Relaxed structures: R-3 CaSnO3(01-12) on Pmc21 AlInN2(100) [wurtzite (11-20)]

1 cell of CaSnO3(01-12) on 1 of AlInN2(100), with [2-1-10] along [001]; the film is strained by −2.5% and −3.9% in the plane and +3.4% along its normal. The learned potential PET-MAD placed the film on the substrate, for up to three pairs of terminations. DFT then relaxed up to 6 Å on each side of the interface, with the rest of the substrate held and the rest of the film rigid, and the same atoms of each slab alone.

The interface (12 Al, 10 Ca, 12 In, 24 N, 30 O and 10 Sn atoms), relaxed in r2SCAN+rVV10:
98
Lattice="5.3682 0 0 0 5.7621 0 0 0 51.84" pbc="T T F"
In 2.756 0.914 6.549
N 4.811 1.071 6.507
N 2.125 4.695 6.509
In 0.07 4.851 6.546
Al 5.357 1.951 8.068
N 1.869 2.113 8.052
N 4.555 3.653 8.052
Al 2.674 3.813 8.068
In 2.675 1.01 9.731
N 4.859 1.095 9.735
N 2.175 4.669 9.736
In 5.359 4.753 9.732
Al 0.011 1.957 11.367
N 1.888 2.109 11.367
N 4.572 3.653 11.367
Al 2.695 3.805 11.367
In 2.688 1.014 13.011
N 4.87 1.093 13.011
In 0.004 4.748 13.011
N 2.185 4.669 13.011
Al 0.011 1.957 14.655
N 1.888 2.109 14.655
N 4.572 3.653 14.655
Al 2.695 3.805 14.655
In 2.688 1.014 16.299
N 4.87 1.093 16.299
In 0.004 4.748 16.299
N 2.185 4.669 16.299
Al 0.011 1.957 17.944
N 1.888 2.109 17.944
N 4.572 3.653 17.944
Al 2.695 3.805 17.944
In 2.688 1.014 19.587
N 4.87 1.093 19.587
In 0.004 4.748 19.587
N 2.185 4.669 19.587
Al 0.009 1.959 21.225
N 4.575 3.655 21.217
Al 2.7 3.797 21.216
N 1.895 2.092 21.262
N 2.167 4.665 22.837
In 2.677 1 22.925
N 4.854 1.089 22.858
In 0 4.761 22.868
N 4.57 3.668 24.445
Al 2.735 3.835 24.441
Al 5.298 2.018 24.455
N 1.851 2.079 24.625
O 2.559 4.904 25.885
O 4.508 1.333 25.978
Sn 2.411 1.138 26.411
Ca 5.007 4.629 26.455
O 1.331 2.732 27.285
O 0.952 0.173 27.658
Sn 5.167 1.716 28.127
O 3.393 0.793 28.278
Ca 2.348 4.352 28.321
O 4.44 3.608 28.615
O 0.334 1.786 30.112
Ca 2.421 1.006 30.395
O 1.471 4.614 30.384
Sn 5.064 3.679 30.629
O 3.975 5.238 31.333
O 3.477 2.643 31.527
Sn 2.386 4.197 32.249
Ca 5.047 1.104 32.416
O 0.603 3.268 32.511
O 1.754 0.337 32.827
O 3.016 4.21 34.213
O 4.165 1.28 34.53
Ca 5.09 3.442 34.624
Sn 2.382 0.349 34.791
O 1.29 1.903 35.512
O 0.793 5.071 35.707
Sn 5.07 0.863 36.429
Ca 2.362 3.531 36.596
O 3.287 5.696 36.69
O 4.438 2.765 37.006
O 0.332 0.876 38.392
O 1.48 3.707 38.709
Ca 2.405 0.107 38.803
Sn 5.066 2.777 38.971
O 3.975 4.331 39.692
O 3.477 1.736 39.886
Sn 2.4 3.286 40.621
Ca 5.087 0.206 40.724
O 0.605 2.377 40.87
O 1.77 5.186 41.209
O 3.052 3.285 42.571
O 4.25 0.366 42.783
Ca 5.174 2.588 43.026
Sn 2.466 5.201 43.156
O 1.437 1.034 43.883
O 0.897 4.204 44.178
Sn 5.098 0.028 44.641
O 3.442 4.722 44.977
Ca 2.539 2.65 45.082
O 4.582 1.78 45.338

The strained slab of R-3 CaSnO3(01-12) alone (10 Ca, 30 O and 10 Sn atoms), relaxed in r2SCAN+rVV10:
50
Lattice="5.3682 0 0 0 5.7621 0 0 0 33.6" pbc="T T F"
O 2.876 5.195 7.079
O 4.003 2.247 7.44
Ca 4.908 4.318 7.351
Sn 2.353 1.176 7.782
O 1.186 2.763 8.227
O 0.648 0.174 8.53
Sn 4.989 1.771 9.252
Ca 2.276 4.373 9.391
O 3.202 0.847 9.629
O 4.4 3.687 9.837
O 0.321 1.79 11.192
O 1.478 4.591 11.541
Ca 2.364 0.999 11.695
Sn 5.052 3.682 11.792
O 3.976 5.232 12.523
O 3.478 2.638 12.717
Sn 2.388 4.191 13.439
Ca 5.048 1.098 13.607
O 0.605 3.263 13.701
O 1.756 0.332 14.017
O 3.018 4.205 15.403
O 4.166 1.274 15.72
Ca 5.091 3.437 15.814
Sn 2.384 0.344 15.981
O 1.292 1.897 16.703
O 0.794 5.065 16.897
Sn 5.072 0.857 17.619
Ca 2.364 3.526 17.786
O 3.289 5.69 17.881
O 4.44 2.759 18.197
O 0.334 0.87 19.583
O 1.482 3.701 19.9
Ca 2.407 0.102 19.994
Sn 5.068 2.771 20.161
O 3.976 4.325 20.882
O 3.478 1.73 21.076
Sn 2.402 3.28 21.811
Ca 5.089 0.201 21.914
O 0.607 2.371 22.06
O 1.772 5.18 22.399
O 3.054 3.28 23.761
O 4.252 0.36 23.973
Ca 5.175 2.583 24.216
Sn 2.468 5.196 24.346
O 1.438 1.029 25.073
O 0.899 4.198 25.368
Sn 5.1 0.022 25.831
O 3.443 4.716 26.167
Ca 2.541 2.644 26.272
O 4.584 1.774 26.528

The interface (12 Al, 10 Ca, 12 In, 24 N, 30 O and 10 Sn atoms), relaxed in r2SCAN+rVV10:
98
Lattice="5.3682 0 0 0 5.7621 0 0 0 53.76" pbc="T T F"
N 1.823 2.096 7.291
N 4.508 3.668 7.29
Al 0.074 2.176 7.605
Al 2.759 3.588 7.605
In 2.658 0.976 8.876
In 5.342 4.79 8.876
N 4.833 1.093 8.998
N 2.15 4.671 8.998
Al 0.015 1.969 10.634
N 1.902 2.084 10.586
N 4.587 3.679 10.585
Al 2.7 3.794 10.634
In 2.688 1.014 12.247
N 4.87 1.093 12.247
In 0.004 4.748 12.247
N 2.185 4.669 12.247
Al 0.011 1.957 13.891
N 1.888 2.109 13.891
N 4.572 3.653 13.891
Al 2.695 3.805 13.891
In 2.688 1.014 15.535
N 4.87 1.093 15.535
In 0.004 4.748 15.535
N 2.185 4.669 15.535
Al 0.011 1.957 17.179
N 1.888 2.109 17.179
N 4.572 3.653 17.179
Al 2.695 3.805 17.179
In 2.688 1.014 18.823
N 4.87 1.093 18.823
In 0.004 4.748 18.823
N 2.185 4.669 18.823
Al 0.011 1.957 20.467
N 1.888 2.109 20.467
N 4.572 3.653 20.467
Al 2.695 3.805 20.467
N 4.859 1.069 22.043
In 2.688 0.996 22.106
N 2.171 4.648 22.142
In 5.351 4.737 22.133
Al 0.002 1.897 23.694
N 1.879 2.065 23.775
N 4.542 3.595 23.775
Al 2.667 3.753 23.787
N 4.855 0.959 25.158
In 2.73 0.945 25.374
In 5.32 4.703 25.386
N 2.099 4.592 25.455
O 2.948 2.029 27.157
O 4.342 4.804 27.312
Ca 5.119 1.348 27.476
Sn 2.472 3.973 27.508
O 1.399 5.543 28.291
O 0.875 2.971 28.489
Sn 5.188 4.503 29.246
Ca 2.436 1.431 29.4
O 3.373 3.628 29.467
O 4.543 0.659 29.786
O 0.46 4.556 31.195
O 1.6 1.636 31.504
Ca 2.541 3.797 31.584
Sn 5.191 0.703 31.753
O 4.111 2.261 32.469
O 3.614 5.429 32.663
Sn 2.523 1.221 33.386
O 0.74 0.292 33.647
Ca 5.184 3.89 33.553
O 1.891 3.123 33.963
O 3.153 1.234 35.349
O 4.301 4.065 35.666
Ca 5.226 0.466 35.76
Sn 2.519 3.135 35.927
O 1.427 4.689 36.649
O 0.93 2.094 36.843
Sn 5.207 3.648 37.565
Ca 2.499 0.555 37.733
O 3.424 2.719 37.827
O 4.575 5.55 38.143
O 0.469 3.661 39.529
O 1.617 0.73 39.846
Ca 2.542 2.893 39.94
Sn 5.203 5.562 40.107
O 4.111 1.354 40.828
O 3.614 4.521 41.023
Sn 2.537 0.31 41.757
Ca 5.224 2.992 41.86
O 0.742 5.162 42.006
O 1.907 2.209 42.346
O 3.189 0.309 43.707
O 4.387 3.151 43.919
Ca 5.311 5.374 44.162
Sn 2.603 2.225 44.292
O 1.574 3.82 45.019
O 1.034 1.227 45.314
Sn 5.235 2.813 45.777
O 3.578 1.746 46.114
Ca 2.676 5.435 46.218
O 4.719 4.565 46.475
